Relaxed surfaces of Y2Ti3O9 (Pnma)

Miller indices refer to the conventional cell with roughly a = 16.6 Å, b = 7.7 Å, c = 5.3 Å. A slab's termination, or an adsorbate's site, needn't be the most stable one. Unless it was free, the lattice is the bulk crystal's, which may come from another functional.

A (321) slab (144 O, 48 Ti and 32 Y atoms), relaxed in r2SCAN:
224
Lattice="12.9945 0 0 -0.1932 18.8116 0 0 0 26.3991" pbc="T T F"
O 9.747 7.22 7.589
O 0.976 18.461 7.695
O 11.456 14.257 7.982
O 12.06 5.363 8.145
O 2.935 16.27 8.105
O 3.199 1.876 8.245
O 6.879 3.825 8.179
O 2.391 6.676 8.189
O 11.349 10.313 8.191
O 3.663 11.687 8.215
O 7.316 12.423 8.243
O 7.445 17.915 8.231
O 7.553 9.424 8.492
O 9.692 4.361 8.58
O 0.822 11.108 8.559
Ti 10.445 6.118 8.701
Y 2.971 18.421 8.703
O 5.023 7.671 8.937
Y 9.671 9.006 8.851
O 8.949 14.666 8.925
O 3.428 4.333 9.007
Y 11.915 12.377 8.958
O 5.12 17.203 9.037
Ti -0.05 18.604 9.04
O 0.42 1.844 9.135
Y 5.12 2.935 9.119
Ti 8.247 3.31 9.113
Ti 3.772 6.229 9.132
Ti 10.79 15.457 9.063
O 11.839 17.029 9.14
O 11.846 7.913 9.16
Ti 12.734 9.564 9.17
Ti 2.303 12.131 9.184
Ti 2.1 2.905 9.288
Y 11.773 3.423 9.27
Y 0.565 6.443 9.316
Y 5.357 12.56 9.311
Ti 3.969 15.657 9.328
Ti 6.359 18.701 9.346
Ti 6.119 9.024 9.375
Ti 8.495 12.936 9.403
O 7.239 1.656 9.525
Y 7.38 16.109 9.462
O 3.251 13.823 9.681
O 5.769 14.677 9.91
O 4.763 0.755 10.048
O 9.941 11.91 10.008
O 10.035 2.216 10.112
O 0.797 4.328 10.052
O 9.362 6.968 10.234
O 1.231 8.632 10.174
O 5.491 10.56 10.341
O 0.562 12.997 10.342
O 1.324 18.297 10.268
O 5.47 5.466 10.437
O 9.48 16.755 10.445
O 11.39 14.736 10.615
O 11.37 5.12 10.743
O 12.161 10.449 10.673
O 7.9 3.898 10.826
O 3.143 6.739 10.783
O 2.713 11.312 10.788
O 7.353 12.713 10.844
O 11.952 0.289 10.898
O 2.645 2.26 10.865
O 3.262 16.298 10.892
O 7.062 18.007 10.872
O 6.839 8.459 11.008
O 9.343 9.52 11.143
O 5.435 2.927 11.327
O 0.774 15.69 11.457
Y 11.688 16.952 11.589
Ti 10.72 1.554 11.667
O 12.244 2.827 11.657
Ti 8.59 7.67 11.736
Ti 1.906 7.886 11.676
O 4.817 12.74 11.702
Ti -0.126 14.126 11.693
Y 0.872 1.208 11.772
Ti 4.339 1.392 11.811
Ti 6.267 4.635 11.787
Ti 12.904 4.649 11.82
O 0.677 6.489 11.777
Y 7.431 10.631 11.811
Ti 10.603 10.993 11.824
Y 7.538 1.683 11.898
Y 5.082 7.278 11.88
O 7.568 15.483 11.895
Ti 8.536 17.268 11.912
Y 9.581 4.873 12.003
O 3.639 9.046 12.029
Ti 4.205 10.902 11.956
Y 0.843 11.212 12.04
Ti 6.354 14.064 11.955
Y 3.118 14.266 12.016
O 9.333 0.286 12.107
O 7.568 6.158 12.133
Ti 1.971 17.163 12.056
O 11.764 12.422 12.313
O 3.039 0.03 12.382
O 9.547 2.776 12.725
O 5.682 0.721 12.827
O 0.382 17.944 12.843
O 9.948 7.031 12.93
O 1.273 13.302 12.857
O 1.379 4.121 12.976
O 1.077 9.103 12.996
O 9.182 11.44 12.976
O 5.113 15.092 12.967
O 5.126 5.361 13.117
O 10.016 16.859 13.074
O 11.379 9.917 13.241
O 5.689 10.412 13.158
O 7.053 3.47 13.325
O 11.943 14.969 13.282
O 11.955 5.237 13.432
O 7.886 8.889 13.423
O 2.997 11.226 13.404
O 2.695 16.208 13.423
O 2.801 7.027 13.543
O 7.121 13.298 13.469
O 11.579 0.796 13.572
O 3.692 2.386 13.556
O 7.522 17.553 13.674
O 1.228 1.487 14.017
O 5.304 7.907 14.086
O 7.928 1.232 14.293
Ti 2.103 3.166 14.343
O 9.501 14.171 14.266
Y 0.956 6.063 14.383
Ti 10.715 6.265 14.444
Y 3.231 9.118 14.359
Ti 12.864 9.427 14.443
O 0.435 11.283 14.37
Y 7.488 15.457 14.396
Ti 8.533 3.061 14.487
O 9.5 4.846 14.504
Y 11.987 13.051 14.519
Y 9.53 18.646 14.502
Ti 12.922 0.126 14.588
Y 3.395 0.31 14.627
Ti 6.465 9.336 14.575
Y 9.638 9.699 14.588
O 3.397 13.84 14.622
Ti 4.165 15.68 14.579
Ti 10.801 15.694 14.612
Ti 4.2 6.203 14.706
O 12.252 7.589 14.697
Ti 2.168 12.444 14.723
Ti 8.479 12.66 14.663
O 4.824 17.503 14.742
Ti 6.349 18.775 14.732
Y 5.38 3.377 14.81
O 3.3 4.639 14.942
O 11.634 17.402 15.073
O 7.725 10.809 15.256
O 10.23 11.87 15.392
O 5.31 1.229 15.501
O 10.006 2.322 15.527
O 0.812 4.031 15.507
O 1.429 18.07 15.534
O 9.715 7.616 15.555
O 1.361 9.018 15.611
O 0.931 13.59 15.616
O 9.168 16.431 15.573
O 4.907 9.88 15.726
O 5.698 15.209 15.656
O 5.679 5.593 15.784
O 7.589 3.574 15.954
O 11.598 14.864 15.962
O 2.75 2.033 16.131
O 3.512 7.332 16.057
O 11.578 9.769 16.059
O 2.843 11.698 16.225
O 7.707 13.361 16.165
O 3.277 16.001 16.347
O 7.033 18.113 16.287
O 12.499 0.763 16.351
O 7.128 8.419 16.391
O 11.299 5.653 16.489
O 0.823 6.506 16.718
Y 9.689 4.22 16.937
O 9.829 18.673 16.874
Ti 8.573 7.393 16.996
Ti 10.95 11.305 17.024
Ti 10.709 1.628 17.053
Ti 0.104 4.673 17.072
Y 11.711 7.769 17.088
Y 3.509 13.887 17.083
Y 5.295 16.906 17.129
Ti 1.974 17.425 17.111
Ti 1.771 8.199 17.216
Ti 4.335 10.765 17.229
O 5.222 12.417 17.239
O 5.23 3.3 17.259
Ti 6.279 4.872 17.336
Ti 0.302 14.1 17.267
Ti 8.822 17.019 17.286
Y 11.949 17.395 17.28
O 3.654 18.486 17.264
Ti 4.124 1.725 17.359
O 11.948 3.127 17.362
Y 5.154 7.953 17.441
O 0.646 15.996 17.392
O 8.12 5.663 17.474
Y 7.397 11.323 17.548
O 12.046 12.659 17.462
Y 1.103 1.909 17.697
Ti 6.623 14.211 17.698
O 3.252 9.222 17.84
O 7.376 15.968 17.819
O 9.516 10.905 17.907
O 9.623 2.414 18.168
O 9.752 7.907 18.156
O 0.411 8.642 18.184
O 5.72 10.016 18.208
O 1.683 13.653 18.21
O 10.189 16.505 18.22
O 0.875 18.454 18.154
O 1.139 4.059 18.294
O 5.009 14.966 18.254
O 5.612 6.072 18.417
O 3.098 1.869 18.704
O 7.322 13.11 18.81

A (230) slab (180 O, 60 Ti and 40 Y atoms), relaxed in r2SCAN:
280
Lattice="5.2654 0 0 0 51.4384 0 0 0 27.4572" pbc="T T F"
O 2.378 1.688 7.51
O 1.356 13.044 7.531
O 4.813 15.915 7.596
O 0.234 27.44 7.558
O 0.287 19.987 7.823
O 3.631 24.864 7.848
O 4.301 50.594 7.821
O 2.378 45.725 7.853
O 3.149 6.47 8.126
Ti 0.06 14.243 8.055
O 5.047 39.17 8.059
Ti 2.796 0.114 8.222
O 4.66 32.181 8.236
Ti 5.119 25.852 8.257
Y 5.192 5.897 8.426
O 3.734 13.52 8.451
Y 2.616 31.652 8.504
O 1.298 36.211 8.457
O 1.46 10.388 8.644
Ti 2.486 12.014 8.637
Y 0.078 17.916 8.555
O 0.389 43.019 8.745
O 2.18 17.404 8.798
O 1.071 24.578 8.8
Ti 0.049 37.606 8.782
Y 2.399 43.791 8.829
O 1.599 50.264 8.772
O 4.697 3.798 8.898
Ti 5.14 49.38 8.943
O 4.177 22.376 9.001
Ti 2.79 23.638 8.951
O 3.132 29.55 8.966
O 3.747 48.097 8.963
O 3.978 10.804 9.064
Y 2.643 3.066 9.172
Y 5.19 28.822 9.217
O 3.889 36.518 9.246
O 0.88 7.693 9.329
Ti 0.039 20.85 9.293
Ti 2.635 46.638 9.303
Ti 0.031 9.543 9.356
Y 2.856 15.417 9.445
O 1.644 33.454 9.389
Ti 2.498 35.259 9.424
Y 5.214 40.945 9.407
O 2.108 40.588 9.591
O 0.709 14.764 9.685
O 1.543 22.127 9.682
O 1.114 47.828 9.69
O 1.559 5.055 9.785
Ti 2.62 6.77 9.824
O 3.879 19.582 9.813
O 3.087 0.906 9.864
O 4.792 26.628 9.902
O 1.001 30.789 9.883
O 3.996 45.287 9.875
Ti 5.182 32.51 9.955
O 3.7 8.399 10.066
O 4.082 34.129 10.136
O 4.339 16.902 10.328
O 1.252 19.47 10.312
O 3.636 42.601 10.317
O 1.346 45.092 10.278
O 2.164 12.361 10.36
O 4.271 5.852 10.477
Ti 2.663 18.321 10.457
O 0.432 37.987 10.507
Ti 5.118 43.912 10.509
O 3.201 24.235 10.616
O 3.514 31.585 10.58
O 4.714 49.957 10.58
Ti 5.235 3.997 10.741
Y 0.147 23.642 10.753
Ti 2.61 29.757 10.813
Y 2.514 49.372 10.756
O 1.194 2.559 10.96
O 1.394 28.284 10.99
O 0.488 9.747 11.121
Y 2.708 10.154 11.051
O 2.013 35.485 11.165
Ti 2.52 41.22 11.186
O 0.938 42.311 11.235
O 1.734 16.636 11.266
Y 5.058 35.833 11.267
O 3.825 2.99 11.361
O 3.661 14.563 11.403
Ti 0.128 15.67 11.365
Y 2.619 21.091 11.407
O 4.03 28.72 11.404
O 4.28 40.238 11.402
Y 0.052 46.743 11.393
O 4.767 21.632 11.538
O 3.153 47.331 11.514
Ti 2.578 1.303 11.636
Ti 0.058 27.052 11.653
Y 5.132 7.509 11.752
Y 2.63 33.248 11.849
O 2.089 7.268 11.869
O 1.049 25.499 11.942
O 0.425 32.995 11.912
O 1.589 51.199 11.89
Ti 2.685 13.053 12.124
O 4.025 11.763 12.221
Ti 5.192 38.758 12.197
O 3.022 18.825 12.303
O 4.89 44.49 12.323
O 1.149 14.292 12.353
O 1.672 22.964 12.425
O 3.787 37.478 12.364
O 1.501 39.957 12.353
O 0.979 48.649 12.406
O 4.092 0.527 12.495
O 3.798 26.247 12.52
O 0.343 4.633 12.557
Ti 2.729 24.509 12.555
Ti 5.226 50.216 12.611
O 2.224 30.292 12.672
O 3.715 9.18 12.807
O 1.396 11.697 12.883
O 4.02 34.857 12.918
O 4.366 23.72 13.025
O 1.152 37.397 13.028
O 3.536 49.432 13.001
Ti 5.245 10.483 13.114
O 4.871 16.338 13.115
Y 2.66 15.977 13.208
Ti 2.552 36.198 13.237
Y 0.018 41.717 13.177
O 3.068 42.044 13.169
Y 5.13 2.328 13.306
Y 2.773 28.06 13.349
O 1.367 20.543 13.4
Ti 0.06 21.93 13.397
O 1.291 46.245 13.405
Ti 2.607 47.656 13.366
O 2.032 1.841 13.502
O 0.59 27.59 13.544
Ti 2.566 7.84 13.642
O 4.179 6.746 13.73
O 0.933 8.913 13.657
O 1.546 34.617 13.727
O 3.566 32.45 13.8
Ti 5.199 33.523 13.815
O 3.222 13.773 13.913
O 4.665 39.522 13.955
Y 0.14 13.303 14.108
Ti 2.693 19.433 14.06
O 4 20.82 14.057
Ti 5.239 45.146 14.092
O 3.924 46.556 14.052
Ti 5.185 5.165 14.221
Y 0.027 25.386 14.249
Y 2.497 39.035 14.151
O 2.238 25.025 14.343
Ti 2.612 30.88 14.343
O 0.436 50.757 14.288
Y 2.651 51.085 14.28
O 3.785 3.966 14.43
O 1.733 17.643 14.433
O 1.388 6.506 14.539
O 0.904 43.369 14.456
O 4.029 29.666 14.574
O 1.082 32.183 14.651
O 4.856 11.071 14.785
Ti 2.593 42.585 14.846
O 1.165 15.116 14.937
Ti 0.096 16.854 14.902
O 2.976 36.73 14.9
O 4.305 18.399 15.032
O 1.459 40.836 14.963
O 4.134 1.406 15.104
O 1.154 3.885 15.093
O 3.782 27.071 15.104
O 3.611 44.152 15.051
O 2.258 48.311 15.134
O 0.39 22.538 15.154
O 1.392 29.6 15.236
Ti 2.559 2.605 15.26
Ti 0.053 28.31 15.333
O 3.057 8.368 15.545
O 3.681 15.864 15.515
Y 5.263 8.115 15.608
O 4.722 34.095 15.588
O 4.222 41.603 15.568
Y 2.5 33.854 15.705
Ti 2.69 14.311 15.804
Ti 5.21 40.06 15.821
O 2.135 19.731 15.919
O 0.52 45.471 15.944
O 1.647 1.125 16.055
O 1.397 12.643 16.053
Y 5.251 20.272 16.05
Ti 2.761 25.693 16.092
O 1.028 26.8 16.054
O 1.192 38.373 16.096
Y 2.685 46.059 16.064
Y 2.426 5.53 16.19
O 4.367 24.727 16.191
O 3.57 50.49 16.222
Ti 5.153 0.143 16.271
O 4.645 5.878 16.292
O 3.12 31.616 16.336
Y 0.075 31.209 16.407
O 4.026 13.079 16.467
O 3.826 38.804 16.497
Ti 5.243 11.606 16.644
Y 2.78 17.721 16.704
Ti 2.602 37.366 16.716
Y 5.147 43.429 16.701
O 0.568 17.128 16.841
O 0.882 9.778 16.877
O 2.081 42.844 16.877
Ti 2.485 48.889 16.949
O 3.065 3.376 16.95
Ti 0.031 23.042 17
O 1.638 35.511 16.98
O 3.885 21.893 17.145
O 1.706 24.461 17.129
O 4.797 29.002 17.097
O 1.003 50.2 17.14
O 3.979 47.71 17.179
O 1.45 7.234 17.322
O 1.067 32.964 17.392
Ti 2.549 8.853 17.502
O 3.634 10.574 17.575
O 2.159 14.735 17.555
O 1.247 21.781 17.645
Ti 5.252 34.593 17.633
O 0.455 40.457 17.594
O 1.363 47.515 17.582
O 4.192 36.308 17.672
O 4.176 19.236 17.775
O 3.342 26.599 17.772
O 3.746 44.973 17.768
O 4.74 0.775 17.867
Y 2.581 0.418 18.05
Ti 5.131 6.104 18.033
Y 0.224 25.946 18.012
O 4.277 7.909 18.068
Ti 2.664 31.82 18.102
O 3.513 33.669 18.129
O 1.257 4.845 18.211
Y 2.557 12.541 18.24
Ti 2.671 20.513 18.164
Ti 0.002 46.163 18.154
Y 0.01 38.297 18.285
O 1.345 30.559 18.393
O 0.499 11.813 18.491
Ti 0.157 17.725 18.506
O 1.544 18.987 18.456
Ti 2.507 43.421 18.515
O 1.115 44.704 18.494
O 2.064 37.565 18.559
Y 5.031 49.011 18.628
Ti 2.682 3.757 18.675
O 3.703 16.785 18.657
O 4.813 23.959 18.659
O 4.232 42.538 18.685
O 3.022 49.782 18.712
Ti 5.118 29.349 18.82
O 4.093 30.975 18.813
Y 2.71 23.447 18.902
O 3.931 5.152 19
Y 5.248 9.711 18.953
O 1.101 27.843 19.006
Y 2.56 35.466 19.031
O 2.027 9.182 19.221
Ti 2.487 15.511 19.2
Ti 0.163 41.249 19.236
O 0.516 34.893 19.331
O 2.415 2.193 19.398
Ti 2.693 27.12 19.402
O 0.999 16.499 19.609
O 2.92 21.376 19.634
O 1.668 42.208 19.636
O 5.01 47.076 19.604
O 2.866 13.923 19.899
O 2.18 25.448 19.861
O 3.989 28.319 19.926
O 5.011 39.675 19.947

A (001) slab (72 O, 24 Ti and 16 Y atoms), relaxed in r2SCAN with the first 44 atoms held:
112
Lattice="7.6131 0 0 0 16.3777 0 0 0 25.5952" pbc="T T F"
O 1.903 10.72 10.936
O 1.903 16.247 11.023
O 1.903 5.405 11.153
Y 5.71 7.916 11.429
Y 5.71 13.326 11.394
Ti 0 0 11.481
Ti 3.807 0 11.481
Ti 0.057 5.466 11.505
Ti 3.75 5.466 11.505
Y 1.903 8.462 11.533
Ti 3.863 10.911 11.457
Ti 7.556 10.911 11.457
Y 1.903 3.052 11.569
O 5.71 10.973 11.809
O 5.71 0.13 11.939
O 5.71 5.658 12.027
O 0.233 7.173 12.461
O 3.573 7.173 12.461
O 0.505 1.568 12.577
O 3.301 1.568 12.577
O 0.259 12.415 12.68
O 3.548 12.415 12.68
O 0.259 4.226 12.915
O 3.548 4.226 12.915
O 0.505 9.757 13.018
O 3.301 9.757 13.018
O 0.233 15.362 13.134
O 3.573 15.362 13.134
O 5.71 13.847 13.569
O 5.71 8.319 13.656
O 5.71 2.784 13.786
Y 1.903 11.241 14.026
Y 1.903 0.273 14.062
Ti 3.863 2.722 14.138
Ti 7.556 2.722 14.138
Ti 0 8.189 14.114
Ti 3.807 8.189 14.114
Ti 0.057 13.655 14.09
Ti 3.75 13.655 14.09
Y 5.71 5.137 14.202
Y 5.71 16.105 14.166
O 1.903 13.594 14.442
O 1.903 8.058 14.572
O 1.903 2.531 14.659
O 4.144 4.325 7.795
O 7.276 4.325 7.795
O 0.327 9.859 7.898
O 3.479 9.859 7.898
O 0.153 15.399 7.976
O 3.654 15.399 7.976
O 5.71 7.951 8.234
O 5.71 2.162 8.399
O 5.71 13.698 8.437
Y 5.71 5.714 8.511
O 1.903 13.314 8.557
O 1.903 2.423 8.689
Ti 3.902 2.948 8.807
Ti 7.518 2.948 8.807
Ti 3.823 8.451 8.822
Ti 7.597 8.451 8.822
Y 1.903 11.119 8.806
Y 5.71 16.363 8.847
Y 1.903 0.213 8.864
Ti 3.857 13.831 8.854
Ti 7.562 13.831 8.854
O 1.903 8.127 9.239
O 3.91 0.946 9.836
O 7.509 0.946 9.836
O 4.263 6.566 9.984
O 7.157 6.566 9.984
O 3.984 12.1 9.985
O 7.435 12.1 9.985
O 3.868 3.769 10.401
O 7.551 3.769 10.401
O 4.268 14.748 10.422
O 7.152 14.748 10.422
O 4.086 9.207 10.491
O 7.334 9.207 10.491
O 4.086 1.018 15.104
O 7.334 1.018 15.104
O 4.268 6.559 15.174
O 7.152 6.559 15.174
O 3.868 11.958 15.195
O 7.551 11.958 15.195
O 3.984 3.911 15.61
O 7.435 3.911 15.61
O 4.263 14.755 15.612
O 7.157 14.755 15.612
O 3.91 9.135 15.759
O 7.509 9.135 15.759
O 1.903 16.316 16.356
Ti 3.857 5.642 16.741
Ti 7.562 5.642 16.741
Y 5.71 8.174 16.748
Y 1.903 8.402 16.731
Ti 3.823 0.262 16.773
Ti 7.597 0.262 16.773
Y 1.903 2.93 16.789
Ti 3.902 11.136 16.789
Ti 7.518 11.136 16.789
O 1.903 10.612 16.907
O 1.903 5.125 17.038
Y 5.71 13.903 17.085
O 5.71 5.509 17.159
O 5.71 10.351 17.196
O 5.71 16.14 17.361
O 0.153 7.211 17.619
O 3.654 7.211 17.619
O 0.327 1.67 17.697
O 3.479 1.67 17.697
O 4.144 12.514 17.8
O 7.276 12.514 17.8

A (410) slab (108 O, 36 Ti and 24 Y atoms), relaxed in r2SCAN:
168
Lattice="5.2654 0 0 0 34.5772 0 0 0 27.6855" pbc="T T F"
O 1.499 28.652 7.687
O 3.106 22.144 7.789
O 4.816 4.849 7.924
O 0.754 23.401 7.882
O 1.918 6.088 8.034
O 0.144 19.364 8.189
O 2.557 2.069 8.337
Y 4.984 21.579 8.414
Y 2.951 4.273 8.575
Ti 0.181 28.126 8.649
Ti 2.205 23.287 8.818
Ti 0.448 6.012 8.937
O 3.174 12.726 9.116
O 3.728 27.289 9.075
O 4.836 29.789 9.18
O 0.902 14.255 9.392
O 1.671 31.598 9.449
Y 2.672 29.534 9.499
Y 5.212 12.271 9.626
Ti 5.1 18.752 9.777
Ti 2.806 1.424 9.927
O 0.113 7.646 9.95
O 2.392 24.944 9.88
O 1.138 10.338 10.026
O 1.203 27.662 10.108
O 3.844 17.409 10.182
O 1.418 22.248 10.202
O 4.028 0.089 10.342
O 4.081 22.897 10.278
O 1.176 5.012 10.398
O 3.792 5.536 10.423
Ti 2.44 13.792 10.358
Ti 2.868 26.551 10.529
Ti 0.248 31.19 10.5
O 4.736 20.307 10.568
O 3.095 2.975 10.781
Ti 0.02 9.2 10.895
Y 0.059 15.729 10.866
O 1.065 17.952 10.988
O 1.536 0.642 11.118
Y 2.606 33.033 11.08
O 4.271 13.748 11.249
O 2.236 15.549 11.229
O 3.636 31.031 11.156
O 4.44 11.087 11.447
O 1.455 12.655 11.432
Ti 5.22 22.007 11.363
O 0.407 32.781 11.416
Ti 2.659 4.69 11.535
O 3.351 28.429 11.499
O 1.176 29.968 11.474
O 3.667 8.485 11.846
Ti 2.75 17.287 11.834
O 4.145 25.836 11.75
Y 2.728 23.828 11.923
Y 5.191 6.431 12.009
Y 2.383 10.685 11.996
Ti 5.219 0.071 12.112
Y 0.204 28.014 12.139
O 1.063 8.767 12.298
O 1.496 26.035 12.27
O 0.548 23.519 12.499
O 3.088 19.034 12.613
Ti 2.903 29.966 12.618
O 2.072 6.248 12.662
Ti 5 12.7 12.687
O 4.326 16.638 12.68
O 3.679 21.897 12.699
O 4.797 1.766 12.776
O 0.965 20.943 12.809
O 4.18 4.606 12.874
O 3.568 33.977 12.858
O 1.626 3.679 12.994
Y 0.08 18.865 13.068
Y 2.546 1.618 13.22
Ti 0.104 25.305 13.207
Ti 2.739 7.975 13.359
O 2.447 31.605 13.519
O 0.215 14.268 13.584
O 1.552 16.962 13.555
O 1.06 34.306 13.65
Ti 2.635 20.612 13.707
O 3.619 12.339 13.835
O 4.297 29.586 13.776
O 0.987 11.654 13.85
O 1.664 28.984 13.91
Ti 0.003 3.381 13.979
O 3.692 24.265 14.036
O 4.184 7.031 14.13
O 2.847 9.726 14.101
O 5.08 26.966 14.166
Ti 0.106 16.019 14.327
Y 5.179 22.375 14.465
Ti 2.737 33.265 14.478
Y 2.713 5.129 14.618
O 4.259 20.315 14.692
O 1.548 19.387 14.812
O 0.935 24.594 14.828
O 3.597 3.051 14.876
O 2.164 22.227 14.91
O 1.046 2.097 14.986
O 1.693 7.356 15.006
Ti 2.367 11.294 14.998
O 4.704 17.746 15.023
O 0.456 4.96 15.073
Ti 0.27 28.605 15.068
O 3.181 0.474 15.187
O 3.695 15.227 15.388
O 4.129 32.536 15.416
Y 2.836 30.557 15.546
Ti 2.586 23.922 15.574
Y 5.016 13.309 15.69
Y 2.559 17.563 15.677
Y 0.095 0.165 15.763
O 1.034 15.509 15.839
Ti 0.118 6.707 15.852
O 1.512 32.735 15.935
O 1.807 12.906 16.238
Ti 0.026 19.304 16.151
O 3.809 28.602 16.212
O 0.718 30.141 16.187
Ti 2.587 1.987 16.322
O 4.088 11.338 16.254
O 3.04 25.79 16.269
O 1.639 10.246 16.437
O 4.869 8.444 16.456
O 1.004 27.54 16.529
O 4.169 23.352 16.567
Y 5.238 25.538 16.605
O 3.698 6.042 16.698
Y 2.692 8.264 16.819
Ti 2.653 14.793 16.79
O 0.463 21.018 16.904
O 2.103 3.687 17.118
Ti 2.881 27.381 17.185
Ti 0.235 32.02 17.157
Ti 5.073 10.201 17.328
O 1.159 18.458 17.262
O 3.809 18.982 17.288
O 1.396 23.905 17.344
O 1.448 1.097 17.407
O 4.051 1.746 17.484
O 1.212 6.584 17.503
O 3.836 30.909 17.578
O 3.771 13.655 17.659
O 2.746 16.347 17.736
Ti 0.173 22.569 17.758
O 5.024 33.627 17.806
Ti 2.468 5.242 17.909
Y 2.579 11.723 18.06
O 4.304 26.973 18.237
Y 0.039 29.037 18.186
O 3.534 9.738 18.293
O 2.204 28.782 18.505
O 0.541 11.267 18.57
O 1.095 31.282 18.611
Ti 3.08 17.982 18.749
Ti 4.838 0.706 18.867
Ti 2.814 30.445 19.036
Y 0.318 19.721 19.111
Y 2.352 2.414 19.271
O 5.19 21.925 19.348
O 2.777 4.63 19.496
O 4.551 17.906 19.652
O 3.387 0.593 19.803
O 2.183 19.145 19.762
O 0.473 1.85 19.896
O 4.132 29.919 19.999
